Relaxed structures: amorphous La70Ta30 oxide

A learned potential made each cell by melting and quenching, and DFT then relaxed it at 0 K.

A cell of the glass, with its volume free (La25O65Ta11), relaxed in r2SCAN+rVV10:
101
Lattice="11.5319 0 0 0 11.5319 0 0 0 11.5319" pbc="T T T"
O 1.561 2.446 0.041
O 9.953 7.034 0.11
O 9.006 9.89 0.225
O 0.663 10.96 0.322
Ta 4.643 8.932 0.59
O 10.043 3.771 0.808
O 4.848 3.154 0.9
Ta 10.804 5.523 0.919
O 6.065 7.432 0.942
La 11.265 9.002 0.999
La 11.222 1.415 1.227
O 3.705 5.725 1.214
O 2.922 8.452 1.382
O 7.232 5.183 1.504
O 1 6.048 1.59
O 5.01 0.525 1.68
La 2.455 3.857 1.747
O 7.295 2.03 1.901
La 7.389 10.757 2.081
Ta 5.474 2.187 2.389
O 5.096 9.49 2.47
O 9.938 10.65 2.518
O 10.038 5.844 2.628
Ta 6.917 6.737 2.627
La 2.889 10.897 2.65
O 8.048 8.226 2.71
O 0.531 3.188 2.788
La 8.795 3.809 2.922
O 0.904 0.576 3.159
O 3.546 2.071 3.194
O 0.91 9.443 3.174
O 9.94 1.754 3.405
La 2.857 6.964 3.365
O 5.397 6.873 3.728
O 3.056 4.697 3.895
Ta 11.165 10.694 3.878
O 7.797 5.687 4.021
O 5.668 3.163 4.142
O 6.631 11.395 4.176
Ta 11.491 2.355 4.381
La 9.666 7.167 4.77
O 3.195 10.41 4.778
Ta 3.622 3.152 4.918
O 10.609 3.864 4.992
O 0.501 6.746 5.014
La 5.415 9.312 4.964
O 10.622 9.391 5.1
O 11.308 0.532 5.33
O 1.808 2.631 5.308
O 3.433 7.716 5.585
La 6.183 5.295 5.669
O 7.449 8.258 5.716
La 6.871 1.097 6.097
La 1.255 8.587 6.109
O 4.384 1.928 6.257
O 3.943 4.499 6.345
La 0.76 4.841 6.556
O 8.255 5.783 6.685
La 3.032 0.062 6.78
O 8.988 0.334 6.903
O 5.478 10.938 6.878
O 7.254 3.458 7.055
O 11.302 2.272 7.226
O 9.709 7.87 7.207
Ta 10.778 0.521 7.277
O 5.942 6.811 7.43
O 0.702 10.712 7.354
Ta 7.826 7.632 7.476
O 1.341 6.95 7.836
La 3.79 7.203 8.011
O 10.382 4.899 8.105
O 3.254 9.528 8.149
O 1.802 3.786 8.337
Ta 8.352 4.495 8.302
La 3.994 3.277 8.406
O 7.213 8.879 8.82
O 2.806 0.869 9.013
La 10.83 7.075 9.147
O 9.094 2.984 9.238
O 8.337 6.424 9.168
La 5.534 10.545 9.204
O 10.867 0.539 9.29
O 7.778 0.034 9.52
La 11.526 3.129 9.555
O 6.89 4.288 9.642
O 10.254 9.472 9.57
O 3.864 5.235 9.66
La 1.425 10.337 9.658
O 5.398 1.529 9.826
Ta 9.406 11.057 10.228
O 4.47 7.811 10.512
O 0.935 8.293 10.641
La 7.463 2.248 10.716
O 0.251 5.27 10.698
La 7.861 8.071 10.948
La 2.303 6.557 11.067
La 3.567 1.21 11.158
O 3.705 10.416 11.212
La 5.513 5.4 11.279
O 9.32 0.96 11.524
O 6.287 9.895 11.521

A cell of the glass, with its volume free (La25O65Ta11), relaxed in r2SCAN+rVV10:
101
Lattice="11.5935 0 0 0 11.5935 0 0 0 11.5935" pbc="T T T"
La 5.238 0.509 0.015
O 11.216 11.241 0.037
La 7.736 3.035 0.128
La 11.359 7.373 0.27
O 1.97 7.724 0.326
O 6.241 4.787 0.513
O 6.512 9.799 0.535
O 0.483 5.018 0.589
Ta 8.347 9.845 0.802
La 2.739 3.34 0.936
O 10.727 2.699 1.001
La 3.7 8.736 1.221
O 7.083 1.241 1.419
O 2.115 11.422 1.417
La 7.696 6.349 1.51
O 4.214 1.782 1.751
O 9.15 11.246 1.82
Ta 10.623 4.436 1.886
O 10.218 6.448 2.139
O 5.446 7.185 2.113
La 11.494 0.446 2.308
O 8.78 4.202 2.363
O 8.202 8.624 2.408
O 4.566 10.738 2.507
O 3.476 4.82 2.62
Ta 3.28 0.547 2.893
O 1.763 1.973 2.933
Ta 8.054 0.986 3.035
O 11.479 4.112 3.467
Ta 4.634 6.04 3.495
La 6.124 9.315 3.639
O 9.794 1.394 3.755
O 2.081 10.781 3.923
O 7.332 2.402 4.045
O 10.803 10.142 3.994
O 7.533 11.171 4.048
O 6.38 5.58 4.063
La 9.979 7.872 4.065
O 4.061 7.693 4.212
O 3.892 1.39 4.534
O 0.649 8.019 4.504
La 1.932 3.512 4.766
La 9.38 3.573 4.999
Ta 0.894 9.839 5.04
La 5.528 3.157 5.219
O 3.924 5.14 5.244
O 9.478 6.063 5.456
O 5.243 10.251 5.508
O 7.783 8.899 5.61
La 9.525 11.313 5.797
O 0.364 11.588 5.877
O 0.091 3.871 6.17
O 2.385 9.398 6.28
O 7.38 4.012 6.408
La 7.288 6.387 6.378
La 3.595 7.274 6.531
La 3.638 0.071 6.594
O 9.585 1.885 6.618
O 2.429 2.279 6.826
O 11.349 9.128 6.945
Ta 6.564 9.947 6.91
O 7.507 11.588 6.916
O 5.253 2.142 7.24
O 5.68 7.98 7.172
La 11.12 5.858 7.274
La 0.263 1.722 7.427
O 1.451 7.051 7.667
La 7.513 2.246 8.104
O 8.783 6.879 8.107
Ta 1.403 9.14 8.095
O 5.157 10.653 8.102
O 1.87 11.009 8.292
O 7.481 9.347 8.542
O 10.234 11.313 8.523
O 9.654 4.343 8.631
O 4.621 5.506 8.674
La 3.671 3.084 8.82
O 3.151 8.452 8.765
La 9.622 8.978 9.043
O 1.507 4.34 9.127
O 7.137 4.512 9.493
La 5.431 8.898 9.65
Ta 8.73 5.713 9.65
O 0.478 9.026 9.746
O 0.241 1.484 9.838
O 10.661 6.526 9.779
La 2.454 6.405 9.912
O 9.2 2.066 10.115
Ta 10.162 0.453 10.234
O 6.254 1.994 10.217
La 11.248 3.722 10.331
Ta 5.559 5.505 10.428
O 7.199 6.798 10.487
O 3.178 1.684 10.665
O 8.679 10.863 10.713
La 1.852 11.295 10.671
O 3.901 4.503 10.895
O 4.603 7.095 10.961
O 3.954 10.164 11.055
O 9.251 5.051 11.436
O 9.27 8.436 11.516

A cell of the glass, with its volume free (La25O65Ta11), relaxed in r2SCAN+rVV10:
101
Lattice="11.5974 0 0 0 11.5974 0 0 0 11.5974" pbc="T T T"
La 0.864 4.337 0.042
O 8.353 6.633 0.023
O 7.178 10.186 0.205
O 11.166 2.175 0.284
O 10.785 11.088 0.322
Ta 10.321 6.709 0.471
O 3.464 8.742 0.46
O 6.292 1.653 0.615
O 0.697 6.809 0.639
O 4.635 11.199 0.638
Ta 9.633 0.978 0.978
O 3.193 4.295 1.09
O 10.339 4.943 1.22
La 3.693 6.534 1.18
La 1.524 0.892 1.448
Ta 6.488 11.556 1.443
O 8.76 2.672 1.524
O 1.796 10.219 1.735
La 7.248 7.876 1.781
La 6.492 3.7 2.034
O 9.713 7.772 1.955
Ta 3.763 9.895 1.996
O 8.421 11.503 2.12
O 1.061 3.324 2.196
O 5.817 6.041 2.283
O 5.825 9.847 2.408
O 3.301 1.903 2.532
O 10.894 1.069 2.737
Ta 2.818 3.72 2.995
La 10.494 3.7 3.102
O 3.78 8.311 3.061
O 6.201 0.738 3.244
O 2.972 5.652 3.4
O 3.381 11.085 3.463
O 8.092 4.664 3.739
O 4.781 3.662 3.769
O 11.331 5.742 3.91
La 10.074 7.515 4.337
O 7.229 8.03 4.29
Ta 10.558 11.557 4.254
La 5.102 6.35 4.448
La 7.092 10.3 4.442
O 9.572 9.982 4.47
La 4.416 1.303 4.586
O 1.925 3.404 4.737
O 0.595 11.052 4.854
La 2.518 9.415 4.981
La 1.526 5.813 5.335
O 10.043 3.772 5.515
Ta 8.328 4.655 5.591
O 0.365 8.039 5.606
O 4.811 10.554 5.607
O 9.98 0.959 5.68
O 3.419 7.413 5.772
O 6.624 5.693 6.139
O 9.195 6.255 6.275
O 7.507 3.206 6.433
O 7.292 10.398 6.747
O 5.588 1.206 6.847
La 11.59 2.66 6.852
La 11.139 9.974 7.1
O 3.428 5.031 7.167
O 2.102 9.706 7.227
La 7.364 7.798 7.311
Ta 5.513 10.93 7.374
O 0.771 4.885 7.479
O 1.1 0.584 7.806
La 8.138 1.244 7.754
La 5.733 4.143 7.763
O 9.551 8.461 7.904
O 5.205 9.032 7.95
La 3.446 7.503 8.073
O 9.983 2.649 8.508
La 10.433 6.34 8.451
O 9.725 11.31 8.457
Ta 2.396 4.342 8.666
O 4.01 11.453 8.656
Ta 2.175 10.854 8.832
O 5.475 6.307 8.903
O 8.108 5.597 8.978
O 3.923 3.251 9.113
O 6.521 11.324 9.132
O 6.905 2.668 9.226
O 0.354 10.087 9.314
O 1.164 3.105 9.454
O 7.301 8.225 9.637
O 2.829 9.159 9.66
La 11.302 0.987 9.819
O 2.392 5.759 9.844
La 5.136 1.525 10.145
La 9.001 9.838 10.099
Ta 6.829 6.336 10.326
O 10.596 5.293 10.406
La 5.25 9.462 10.429
O 1.959 0.178 10.6
La 8.761 3.602 10.57
O 10.517 8.026 10.621
O 8.887 1.065 10.856
O 6.628 4.653 11.263
La 1.036 9.125 11.392
O 5.684 7.375 11.546

A cell of the glass, with its volume free (La26O64Ta10), relaxed in r2SCAN+rVV10:
100
Lattice="11.5306 0 0 0 11.5306 0 0 0 11.5306" pbc="T T T"
O 10.183 0.902 0.08
La 2.491 2.717 0.084
O 0.497 4.181 0.251
O 2.038 0.396 0.412
O 8.039 2.688 0.368
O 6.491 6.221 0.436
O 3.385 6.09 0.461
Ta 7.601 4.63 0.672
O 3.366 9.024 0.721
O 0.841 7.136 0.788
O 8.214 9.718 0.81
O 9.309 5.314 0.92
La 10.355 8.528 0.885
La 5.947 8.712 0.985
O 0.042 10.551 1.266
La 6.046 1.618 1.448
Ta 2.535 7.498 1.584
O 4.057 2.71 2.128
La 4.643 5.024 2.125
O 5.205 10.979 2.086
La 2.767 10.785 2.259
La 9.864 0.507 2.366
O 6.867 4.083 2.354
La 11.421 5.139 2.362
O 4.39 7.429 2.563
O 1.83 8.811 2.88
O 7.623 1.075 2.999
O 2.075 6.057 2.957
O 10.422 7.301 3.046
O 10.488 2.838 3.098
O 6.641 8.239 3.485
O 9.082 10.182 3.752
La 6.742 10.609 3.958
O 2.025 3.198 4.201
La 8.359 3.276 4.217
O 4.818 5.62 4.443
Ta 4.971 7.592 4.449
O 11.294 11.465 4.387
La 4.231 2.212 4.523
O 2.84 0.223 4.624
O 4.503 9.526 4.609
La 8.684 7.416 4.722
La 0.733 8.086 4.72
O 7.923 5.367 5.027
La 0.178 2.194 5.076
O 0.019 5.79 5.183
La 2.46 5.16 5.329
O 9.182 1.101 5.504
O 6.512 2.804 5.474
O 3.159 7.548 5.464
Ta 9.808 10.774 5.459
O 5.305 0.236 5.712
O 10.395 8.907 5.818
O 6.193 7.469 5.901
Ta 3.727 10.715 5.94
O 3.98 3.572 6.238
O 10.019 3.659 6.226
O 7.964 10.328 6.163
O 1.768 9.985 6.402
La 6.066 4.989 6.524
Ta 10.926 5.089 6.938
La 7.252 1.142 7.009
O 1.076 1.621 7.189
O 1.165 4.369 7.154
O 9.695 6.61 7.215
O 10.868 11.034 7.288
O 4.112 9.262 7.438
O 3.245 0.27 7.549
O 3.901 6.001 7.503
O 1.133 7.305 7.461
Ta 3.001 7.637 7.602
Ta 1.211 11.362 7.637
La 6.559 8.884 7.841
La 2.953 2.838 8.159
La 10.783 8.78 8.333
O 6.285 11.162 8.413
O 5.877 3.168 8.46
O 6.526 6.493 8.562
O 10.697 4.83 8.94
O 8.558 8.857 8.934
O 8.309 1.796 9.193
La 8.731 6.391 9.376
O 1.397 10.689 9.39
O 3.052 7.522 9.471
La 4.29 11.017 9.758
O 2.832 4.369 9.877
O 3.705 1.651 10.032
Ta 6.784 2.656 10.019
La 4.779 5.772 9.98
O 0.597 1.682 10.138
O 7.887 4.372 10.16
La 1.074 5.956 10.222
O 10.661 7.395 10.27
O 10.577 10.192 10.321
La 8.145 10.829 10.316
O 5.94 9.347 10.367
La 10.225 3.026 10.518
O 6.267 0.941 10.781
Ta 0.28 11.496 11.051
O 5.666 3.722 11.364

A cell of the glass, with its volume free (La25O65Ta11), relaxed in r2SCAN+rVV10:
101
Lattice="11.5002 0 0 0 11.5002 0 0 0 11.5002" pbc="T T T"
La 9.734 4.258 0.347
La 10.293 8.228 0.44
O 7.497 3.651 0.628
O 0.629 9.997 0.619
La 7.125 10.524 0.625
O 4.963 4.198 0.797
La 2.292 3.453 0.97
La 6.667 6.705 1.003
Ta 2.783 7.421 0.988
La 2.988 11.026 1.111
O 0.995 7.094 1.216
La 10.789 0.367 1.329
O 1.672 1.366 1.696
O 9.175 10.293 1.701
O 9.705 5.97 1.924
O 5.132 10.782 2.043
O 6.612 1.403 2.072
Ta 6.375 3.397 2.144
O 4.234 6.826 2.146
O 2.864 8.957 2.289
O 10.237 2.562 2.39
O 6.986 8.546 2.351
O 10.488 8.337 2.902
O 4.694 2.688 3.023
O 1.944 4.066 3.03
O 6.318 5.168 2.958
Ta 5.335 0.733 3.462
O 7.758 3.25 3.618
Ta 10.377 6.515 3.618
La 4.953 8.856 3.556
La 1.023 9.199 3.678
O 0.063 11.223 3.668
O 3.512 0.091 3.75
La 8.55 9.518 3.817
La 1.747 1.746 4.036
La 3.986 4.969 3.959
Ta 9.551 2.622 4.129
O 0.634 6.665 4.231
O 6.428 10.862 4.302
O 10.034 4.686 4.395
O 9.043 0.837 4.57
O 9.211 7.229 4.911
O 6.613 7.939 5.123
O 11.185 2.458 5.209
La 7.6 5.255 5.166
O 5.263 1.379 5.36
O 3.259 9.003 5.43
O 2.753 3.405 5.555
La 0.863 4.699 5.648
O 5.549 4.669 5.689
O 2.919 6.233 5.706
O 1.581 0.379 6.01
La 10.916 0.08 6.107
O 0.665 8.979 6.083
O 8.544 2.94 6.237
O 8.518 9.881 6.227
La 7.252 0.627 6.407
La 3.656 11.239 6.391
Ta 2.194 7.755 6.528
Ta 6.969 8.665 6.818
La 4.416 3.385 7.188
O 0.709 6.567 7.189
O 9.023 5.342 7.306
O 5.88 10.121 7.25
La 10.387 8.128 7.488
Ta 9.621 3.537 7.734
O 5.867 7.401 7.788
O 11.459 4.084 7.919
O 2.88 1.688 8.087
O 10.353 1.66 8.053
O 8.263 8.02 8.104
O 5.461 1.416 8.241
O 2.702 7.967 8.304
O 10.807 10.428 8.269
O 8.02 0.513 8.622
O 3.467 10.61 8.713
O 3.184 4.654 8.954
La 7.494 6.021 9.087
La 0.926 2.22 9.192
O 5.928 4.123 9.193
O 8.797 3.633 9.419
Ta 4.004 0.841 9.504
La 1.235 5.934 9.473
La 4.886 8.745 9.455
Ta 9.599 11.478 9.56
O 11.47 7.873 9.767
La 1.209 9.96 9.791
La 6.942 2.077 10.142
O 11.286 0.55 10.367
Ta 4.495 4.656 10.393
O 9.246 9.888 10.445
O 4.122 2.622 10.48
O 5.433 6.32 10.461
O 2.392 0.599 10.572
O 5.324 0.034 10.673
O 0.49 3.942 10.899
O 8.707 6.284 11.03
O 8.8 0.984 11.111
O 6.474 8.64 11.085
O 3.078 8.705 11.12
O 2.94 5.762 11.329

A cell of the glass, with its volume free (La25O65Ta11), relaxed in r2SCAN+rVV10:
101
Lattice="11.4928 0 0 0 11.4928 0 0 0 11.4928" pbc="T T T"
O 4.134 7.297 0.111
O 6.733 8.098 0.102
O 9.913 4.769 0.213
O 1.999 9.334 0.211
O 10.068 9.825 0.384
Ta 2.056 7.466 0.537
La 2.854 0.083 0.641
O 1.876 5.281 0.631
O 5.215 1.111 0.719
La 9.065 7.636 0.65
Ta 3.041 3.805 0.787
O 0.181 7.293 0.922
La 6.365 3.815 1.148
O 10.621 2 1.51
Ta 6.448 11.172 1.491
O 4.59 10.218 1.678
O 8.345 0.134 1.775
O 2.629 2.306 1.845
Ta 10.033 3.71 1.803
O 4.141 4.718 1.993
La 5.433 7.968 2.149
O 7.063 5.93 2.205
O 1.282 11.334 2.402
O 2.536 7.323 2.453
O 8.365 3.574 2.638
O 6.938 9.629 2.679
La 10.513 10.343 2.654
O 9.74 7.995 2.781
O 6.212 0.849 3.01
O 11.305 4.305 2.987
La 0.198 6.799 3.437
O 5.854 3.828 3.605
La 2.741 9.926 3.725
La 0.844 1.847 3.786
La 4.425 1.986 3.925
Ta 7.331 4.992 3.919
O 0.603 9.01 4.017
O 9.129 5.641 4.217
O 4.401 8.302 4.245
La 3.838 5.85 4.323
O 2.594 3.532 4.529
O 9.327 10.086 4.632
O 2.638 0.725 4.74
La 7.296 11.215 4.689
O 6.374 6.418 4.751
La 8.54 7.962 4.934
O 4.818 10.797 5.057
O 11.263 0.442 5.299
O 1.742 5.902 5.503
O 8.362 1.506 5.746
O 7.418 4.125 5.788
O 0.226 3.295 5.959
O 10.625 7.16 5.978
O 5.453 1.85 6.11
O 6.76 9.134 6.081
Ta 4.863 9.166 6.094
La 0.024 9.765 6.084
La 9.878 4.723 6.214
O 2.632 9.514 6.23
Ta 1.964 4.078 6.273
O 3.963 4.605 6.502
O 4.39 7.335 6.581
Ta 7.093 2.406 6.883
La 3.307 0.279 6.968
La 6.117 5.935 7.176
O 8.378 6.466 7.24
O 9.229 9.091 7.217
La 10.254 1.203 7.319
O 2.333 2.521 7.559
O 8.899 3.111 7.744
La 2.425 7.23 7.808
O 4.862 10.108 7.78
Ta 9.979 7.456 7.95
O 1.002 0.146 8.095
O 7.16 0.837 8.093
O 1.768 5.013 8.084
O 0.254 8.351 8.095
O 6.303 3.543 8.378
O 10.403 5.591 8.528
La 7.547 9.89 8.654
La 3.875 3.863 8.831
O 6.409 7.796 8.889
O 4.414 6.098 9.123
O 11.267 2.55 9.199
O 9.717 11.136 9.168
Ta 1.388 1.545 9.394
O 3.371 1.048 9.567
La 8.473 4.297 9.622
O 9.521 8 9.739
La 5.808 1.364 10.033
O 1.684 7.09 10.117
La 0.048 9.656 10.121
La 0.504 5 10.155
Ta 5.662 6.988 10.416
O 2.033 3.18 10.518
O 6.723 5.463 10.748
O 0.824 0.441 10.813
O 7.768 2.587 10.998
O 7.015 11.076 10.998
O 4.559 3.527 11.125
La 9.329 0.672 11.252
